Relaxed structures: C2/c BiVO4(010) on Ia-3 Lu2O3(100)

4 cells of BiVO4(010) on 1 of Lu2O3(100), with [101] along [001]; the film is strained by +0.2% and +0.0% in the plane and +0.3% along its normal. The learned potential PET-MAD placed the film on the substrate, for up to three pairs of terminations. DFT then relaxed up to 6 Å on each side of the interface, with the rest of the substrate held and the rest of the film rigid, and the same atoms of each slab alone.

The strained slab of C2/c BiVO4(010) alone (32 Bi, 128 O and 32 V atoms), relaxed in r2SCAN+rVV10:
192
Lattice="10.2395 0 0 0 10.2395 0 0 0 35.84" pbc="T T F"
O 1.4 1.988 6.901
O 6.52 1.99 6.901
O 1.401 7.111 6.9
O 6.52 7.11 6.9
O 3.692 3.466 7.014
O 8.812 3.467 7.014
O 3.694 8.586 7.014
O 8.813 8.585 7.013
V 2.523 2.623 7.898
V 7.643 2.624 7.898
Bi 5.031 5.078 7.936
Bi 10.151 5.078 7.936
V 2.523 7.744 7.898
V 7.643 7.743 7.898
Bi 5.032 10.198 7.936
Bi 10.152 10.198 7.936
O 3.318 1.23 8.725
O 8.437 1.23 8.725
O 3.316 6.349 8.724
O 8.436 6.349 8.724
O 1.67 3.867 8.863
O 6.79 3.868 8.863
O 1.671 8.989 8.862
O 6.791 8.988 8.862
O 4.318 3.921 9.738
O 9.437 3.921 9.738
O 4.318 9.041 9.738
O 9.438 9.04 9.738
O 0.697 1.3 9.77
O 5.817 1.3 9.771
O 0.697 6.421 9.77
O 5.816 6.42 9.77
V 5.103 2.621 10.646
V 10.223 2.621 10.646
V 5.103 7.74 10.646
V 10.223 7.74 10.646
Bi 2.514 0.056 10.651
Bi 7.634 0.056 10.651
Bi 2.514 5.175 10.651
Bi 7.633 5.175 10.651
O 3.851 1.964 11.582
O 8.971 1.964 11.581
O 1.21 3.304 11.608
O 6.33 3.305 11.608
O 3.85 7.083 11.581
O 8.97 7.083 11.582
O 1.21 8.425 11.608
O 6.33 8.424 11.608
O 1.267 0.741 12.682
O 6.386 0.741 12.682
O 3.789 4.519 12.678
O 8.909 4.519 12.678
O 1.267 5.861 12.682
O 6.386 5.861 12.682
O 3.789 9.639 12.678
O 8.909 9.639 12.678
V 5.086 0.073 13.601
V 10.205 0.073 13.601
Bi 2.526 2.633 13.6
Bi 7.645 2.633 13.6
V 5.086 5.193 13.601
V 10.205 5.193 13.601
Bi 2.526 7.753 13.6
Bi 7.645 7.753 13.6
O 4.407 1.349 14.532
O 9.527 1.349 14.532
O 0.646 3.916 14.531
O 5.766 3.916 14.531
O 4.407 6.469 14.532
O 9.527 6.469 14.532
O 0.646 9.036 14.531
O 5.766 9.036 14.531
O 1.858 1.356 15.59
O 6.978 1.356 15.59
O 3.198 3.914 15.589
O 8.317 3.914 15.589
O 1.858 6.476 15.59
O 6.978 6.476 15.59
O 3.198 9.034 15.589
O 8.317 9.034 15.589
V 2.527 0.073 16.521
V 7.647 0.073 16.521
Bi 5.09 2.633 16.511
Bi 10.21 2.633 16.511
V 2.527 5.193 16.521
V 7.647 5.193 16.521
Bi 5.09 7.753 16.511
Bi 10.21 7.753 16.511
O 3.824 0.757 17.434
O 8.943 0.757 17.434
O 1.231 4.511 17.436
O 6.351 4.511 17.436
O 3.824 5.877 17.434
O 8.943 5.877 17.434
O 1.231 9.631 17.436
O 6.351 9.631 17.436
O 1.229 1.959 18.479
O 6.349 1.959 18.479
O 3.827 3.301 18.482
O 8.946 3.301 18.482
O 1.229 7.079 18.479
O 6.349 7.079 18.479
O 3.827 8.421 18.482
O 8.946 8.421 18.482
Bi 5.085 0.073 19.401
Bi 10.205 0.073 19.401
V 2.526 2.633 19.401
V 7.646 2.633 19.401
Bi 5.085 5.193 19.401
Bi 10.205 5.193 19.401
V 2.526 7.753 19.401
V 7.646 7.753 19.401
O 3.206 1.357 20.331
O 8.325 1.357 20.331
O 1.847 3.909 20.332
O 6.967 3.909 20.332
O 3.206 6.476 20.331
O 8.325 6.476 20.331
O 1.847 9.029 20.332
O 6.967 9.029 20.332
O 0.638 1.354 21.389
O 5.758 1.354 21.389
O 4.418 3.916 21.39
O 9.537 3.916 21.39
O 0.638 6.474 21.389
O 5.758 6.474 21.389
O 4.418 9.036 21.39
O 9.537 9.036 21.39
Bi 2.53 0.073 22.312
Bi 7.65 0.073 22.312
V 5.087 2.633 22.321
V 10.207 2.633 22.321
Bi 2.53 5.193 22.312
Bi 7.65 5.193 22.312
V 5.087 7.753 22.321
V 10.207 7.753 22.321
O 3.791 1.951 23.236
O 8.911 1.951 23.236
O 1.264 3.317 23.234
O 6.383 3.317 23.234
O 3.791 7.071 23.236
O 8.911 7.071 23.236
O 1.264 8.437 23.234
O 6.383 8.437 23.234
O 1.205 0.747 24.316
O 6.324 0.747 24.316
O 3.849 4.517 24.313
O 8.969 4.517 24.313
O 1.205 5.867 24.316
O 6.324 5.867 24.316
O 3.849 9.637 24.313
O 8.969 9.637 24.313
V 5.086 0.074 25.264
V 10.206 0.074 25.264
Bi 2.525 2.638 25.263
Bi 7.645 2.638 25.263
V 5.086 5.194 25.264
V 10.206 5.194 25.264
Bi 2.525 7.757 25.263
Bi 7.645 7.757 25.263
O 4.336 1.384 26.157
O 9.456 1.384 26.157
O 0.722 3.893 26.162
O 5.842 3.893 26.162
O 4.336 6.503 26.157
O 9.456 6.503 26.157
O 0.722 9.013 26.162
O 5.842 9.013 26.162
O 1.698 1.395 27.118
O 6.817 1.395 27.118
O 3.359 3.879 27.104
O 8.478 3.879 27.104
O 1.698 6.514 27.118
O 6.817 6.514 27.118
O 3.359 8.998 27.104
O 8.478 8.998 27.104
V 2.532 0.073 28.007
V 7.652 0.073 28.007
Bi 5.084 2.629 27.972
Bi 10.204 2.629 27.972
V 2.532 5.193 28.007
V 7.652 5.193 28.007
Bi 5.084 7.749 27.972
Bi 10.204 7.749 27.972
O 3.682 0.828 28.939
O 8.801 0.828 28.939
O 3.682 5.948 28.939
O 8.801 5.948 28.939
O 1.401 4.434 28.951
O 6.521 4.434 28.951
O 1.401 9.554 28.951
O 6.521 9.554 28.951

The interface (32 Bi, 64 Lu, 224 O and 32 V atoms), relaxed in r2SCAN+rVV10:
352
Lattice="10.2395 0 0 0 10.2395 0 0 0 60.48" pbc="T T F"
O 8.641 6.395 7.533
Lu 4.771 7.437 8.738
Lu 9.754 7.615 8.74
Lu 7.916 5.096 8.989
Lu 2.535 0.127 9.075
O 1.357 8.552 9.47
O 3.85 1.578 9.709
O 9.248 3.618 9.747
O 6.37 6.756 9.689
O 3.634 6.191 9.797
O 4.071 9.027 9.833
O 8.786 9.011 9.823
O 6.956 0.855 9.961
O 6.459 3.995 10.177
O 1.242 1.13 10.27
O 9.104 6.34 10.305
Lu 7.758 2.461 10.922
Lu 5.287 0.431 10.963
Lu 2.547 7.615 11.137
Lu 10.178 9.929 11.142
Lu 2.668 2.428 11.234
Lu 5.215 5.334 11.151
Lu 7.63 7.798 11.177
Lu 10.121 4.731 11.288
O 1.131 6.339 12.143
O 9.194 1.216 12.227
O 4.031 3.875 12.195
O 6.14 9.032 12.19
O 3.576 1.097 12.526
O 1.256 3.55 12.521
O 6.685 6.244 12.51
O 1.57 9.105 12.45
O 6.373 1.624 12.597
O 8.688 4.011 12.571
O 3.877 6.683 12.613
O 8.98 8.693 12.662
Lu 7.64 0.053 13.392
Lu 2.584 5.116 13.403
Lu 4.822 2.536 13.743
Lu 0.331 7.689 13.735
Lu 5.445 7.681 13.734
Lu 9.899 2.548 13.751
Lu 7.667 5.125 14.09
Lu 2.564 10.225 14.07
O 1.23 1.562 14.876
O 6.349 3.558 14.876
O 9.01 6.682 14.876
O 3.89 8.678 14.876
O 8.678 1.11 14.996
O 3.558 4.01 14.996
O 1.562 6.229 14.996
O 6.682 9.13 14.996
O 4.01 1.23 15.328
O 9.13 3.89 15.328
O 6.229 6.349 15.328
O 1.11 9.01 15.328
Lu 0 0.339 16.326
Lu 2.56 2.56 16.326
Lu 7.68 2.56 16.326
Lu 5.12 4.78 16.326
Lu 0 5.459 16.326
Lu 2.56 7.68 16.326
Lu 7.68 7.68 16.326
Lu 5.12 9.9 16.326
O 6.229 1.23 17.324
O 1.11 3.89 17.324
O 4.01 6.349 17.324
O 9.13 9.01 17.324
O 1.562 1.11 17.656
O 6.682 4.01 17.656
O 8.678 6.229 17.656
O 3.558 9.13 17.656
O 9.01 1.562 17.776
O 3.89 3.558 17.776
O 1.23 6.682 17.776
O 6.349 8.678 17.776
Lu 7.68 0 18.546
Lu 2.56 5.12 18.546
Lu 0.339 2.56 18.886
Lu 5.459 2.56 18.886
Lu 4.78 7.68 18.886
Lu 9.9 7.68 18.886
Lu 2.56 0 19.225
Lu 7.68 5.12 19.225
O 3.89 1.562 19.995
O 9.01 3.558 19.995
O 6.349 6.682 19.995
O 1.23 8.678 19.995
O 6.682 1.11 20.116
O 1.562 4.01 20.116
O 3.558 6.229 20.116
O 8.678 9.13 20.116
O 1.11 1.23 20.448
O 6.229 3.89 20.448
O 9.13 6.349 20.448
O 4.01 9.01 20.448
Lu 5.12 0.339 21.446
Lu 2.56 2.56 21.446
Lu 7.68 2.56 21.446
Lu 0 4.78 21.446
Lu 5.12 5.459 21.446
Lu 2.56 7.68 21.446
Lu 7.68 7.68 21.446
Lu 0 9.9 21.446
O 9.13 1.23 22.444
O 4.01 3.89 22.444
O 1.11 6.349 22.444
O 6.229 9.01 22.444
O 3.558 1.11 22.776
O 8.678 4.01 22.776
O 6.682 6.229 22.776
O 1.562 9.13 22.776
O 6.349 1.562 22.896
O 1.23 3.558 22.896
O 3.89 6.682 22.896
O 9.01 8.678 22.896
Lu 7.669 0.011 23.67
Lu 2.575 5.117 23.651
Lu 4.779 2.554 24.015
Lu 9.897 2.557 24.002
Lu 0.346 7.701 24
Lu 5.425 7.691 24.014
Lu 7.664 5.135 24.362
Lu 2.587 10.208 24.353
O 1.241 1.543 25.061
O 6.345 3.581 25.113
O 3.55 3.995 25.231
O 1.569 6.249 25.163
O 8.994 6.697 25.243
O 3.874 8.645 25.157
O 6.646 9.142 25.22
O 8.669 1.139 25.253
O 1.078 9.025 25.53
O 4.042 1.209 25.569
O 9.12 3.901 25.582
O 6.218 6.365 25.568
Lu 0.132 5.498 26.413
Lu 0.015 0.306 26.542
Lu 2.575 2.481 26.524
Lu 7.663 2.591 26.549
Lu 7.576 7.845 26.522
Lu 5.067 4.85 26.575
Lu 2.504 7.78 26.736
Lu 5.006 9.821 26.726
O 8.957 9.167 27.442
O 1.137 3.934 27.496
O 3.786 6.225 27.505
O 6.255 1.187 27.61
O 1.408 1.242 27.835
O 6.605 3.978 27.898
O 1.061 6.624 27.905
O 3.364 9.304 27.861
O 3.836 3.449 28.024
O 6.396 8.697 28.033
O 8.863 1.719 28.209
Lu 2.403 5.202 28.646
Lu 7.679 10.169 28.712
Lu 0.374 2.573 28.936
Lu 5.482 2.653 28.906
O 1.793 3.789 30.231
O 6.269 1.04 30.504
O 9.19 9.405 30.62
O 9.557 3.934 30.681
O 6.099 6.11 30.715
O 1.369 6.228 30.711
O 0.784 1.282 30.755
O 4.832 3.695 30.811
O 4.886 8.914 30.811
V 0.492 4.987 31.501
V 0.103 10.231 31.588
V 5.543 10.165 31.64
Bi 2.751 2.605 31.656
V 5.446 5.015 31.72
Bi 8 7.585 31.739
Bi 2.932 7.701 31.654
Bi 8.082 2.646 31.816
O 1.431 9.333 32.259
O 9.53 5.881 32.425
O 4.049 5.802 32.475
O 6.894 9.409 32.541
O 4.291 0.633 32.587
O 6.847 4.322 32.616
O 1.526 4.195 32.733
O 9.35 0.827 32.766
O 6.726 6.877 33.503
O 1.746 6.972 33.529
O 9.235 8.341 33.455
O 6.741 1.767 33.579
O 4.225 3.303 33.589
O 9.215 3.278 33.609
O 4.166 8.319 33.554
O 1.661 1.729 33.656
V 0.365 7.649 34.355
Bi 2.974 0.025 34.498
V 0.34 2.504 34.48
V 5.472 2.536 34.486
Bi 2.881 5.099 34.466
Bi 8.05 5.066 34.532
V 5.455 7.622 34.454
Bi 8.015 10.186 34.462
O 9.968 6.408 35.33
O 0.97 8.931 35.286
O 4.736 1.262 35.405
O 1.005 3.748 35.432
O 6.207 3.787 35.412
O 4.782 6.353 35.379
O 6.135 8.885 35.378
O 9.891 1.312 35.466
O 2.237 1.243 36.479
O 7.357 1.243 36.479
O 3.577 3.804 36.48
O 8.697 3.804 36.48
O 2.237 6.363 36.479
O 7.357 6.363 36.479
O 3.577 8.924 36.48
O 8.697 8.924 36.48
V 2.908 2.522 37.411
V 8.027 2.522 37.411
Bi 0.345 5.082 37.402
Bi 5.465 5.082 37.402
V 2.908 7.642 37.411
V 8.027 7.642 37.411
Bi 0.345 10.202 37.402
Bi 5.465 10.202 37.402
O 4.204 1.84 38.326
O 9.323 1.84 38.326
O 1.611 3.206 38.324
O 6.731 3.206 38.324
O 4.204 6.96 38.326
O 9.323 6.96 38.326
O 1.611 8.326 38.324
O 6.731 8.326 38.324
O 1.608 0.63 39.372
O 6.728 0.63 39.372
O 4.206 4.408 39.369
O 9.325 4.408 39.369
O 1.608 5.75 39.372
O 6.728 5.75 39.372
O 4.206 9.528 39.369
O 9.325 9.528 39.369
Bi 0.349 2.522 40.291
Bi 5.469 2.522 40.291
V 2.909 5.082 40.291
V 8.029 5.082 40.291
Bi 0.349 7.642 40.291
Bi 5.469 7.642 40.291
V 2.909 10.201 40.291
V 8.029 10.201 40.291
O 3.588 1.238 41.223
O 8.707 1.238 41.223
O 2.229 3.805 41.222
O 7.349 3.805 41.222
O 3.588 6.358 41.223
O 8.707 6.358 41.223
O 2.229 8.925 41.222
O 7.349 8.925 41.222
O 1.017 1.245 42.281
O 6.137 1.245 42.281
O 4.797 3.803 42.28
O 9.917 3.803 42.28
O 1.017 6.364 42.281
O 6.137 6.364 42.281
O 4.797 8.922 42.28
O 9.917 8.922 42.28
Bi 2.905 2.522 43.202
Bi 8.025 2.522 43.202
V 0.348 5.082 43.212
V 5.468 5.082 43.212
Bi 2.905 7.642 43.202
Bi 8.025 7.642 43.202
V 0.348 10.202 43.212
V 5.468 10.202 43.212
O 4.171 0.646 44.124
O 9.291 0.646 44.124
O 1.644 4.4 44.127
O 6.763 4.4 44.127
O 4.171 5.766 44.124
O 9.291 5.766 44.124
O 1.644 9.52 44.127
O 6.763 9.52 44.127
O 1.646 1.848 45.169
O 6.765 1.848 45.169
O 4.168 3.19 45.172
O 9.288 3.19 45.172
O 1.646 6.968 45.169
O 6.765 6.968 45.169
O 4.168 8.31 45.172
O 9.288 8.31 45.172
V 0.349 2.522 46.091
V 5.469 2.522 46.091
Bi 2.909 5.082 46.091
Bi 8.029 5.082 46.091
V 0.349 7.642 46.091
V 5.469 7.642 46.091
Bi 2.909 10.202 46.091
Bi 8.029 10.202 46.091
O 4.789 1.245 47.022
O 9.909 1.245 47.022
O 1.028 3.798 47.023
O 6.148 3.798 47.023
O 4.789 6.365 47.022
O 9.909 6.365 47.022
O 1.028 8.918 47.023
O 6.148 8.918 47.023
O 2.239 1.276 48.118
O 7.359 1.276 48.118
O 3.582 3.761 48.092
O 8.702 3.761 48.092
O 2.239 6.396 48.118
O 7.359 6.396 48.118
O 3.582 8.881 48.092
O 8.702 8.881 48.092
V 2.898 2.533 49.048
V 8.018 2.533 49.048
V 2.898 7.653 49.048
V 8.018 7.653 49.048
Bi 0.339 5.068 49.059
Bi 5.458 5.068 49.059
Bi 0.339 10.187 49.059
Bi 5.458 10.187 49.059
O 1.588 3.254 49.93
O 6.707 3.254 49.93
O 1.588 8.374 49.93
O 6.707 8.374 49.93
O 4.197 1.752 49.962
O 9.317 1.752 49.962
O 4.197 6.871 49.962
O 9.317 6.871 49.962
O 4.152 4.231 50.855
O 9.271 4.231 50.855
O 4.152 9.351 50.855
O 9.271 9.351 50.855
O 1.508 0.748 50.971
O 6.628 0.748 50.971
O 1.508 5.868 50.971
O 6.628 5.868 50.971
Bi 0.235 2.468 51.768
Bi 5.355 2.468 51.768
V 2.901 5.085 51.805
V 8.021 5.085 51.805
Bi 0.235 7.588 51.768
Bi 5.355 7.588 51.768
V 2.901 10.205 51.805
V 8.021 10.205 51.805
O 3.731 1.147 52.691
O 8.851 1.147 52.691
O 3.731 6.266 52.691
O 8.851 6.266 52.691
O 2.269 3.974 52.816
O 7.389 3.974 52.816
O 2.269 9.094 52.816
O 7.389 9.094 52.816
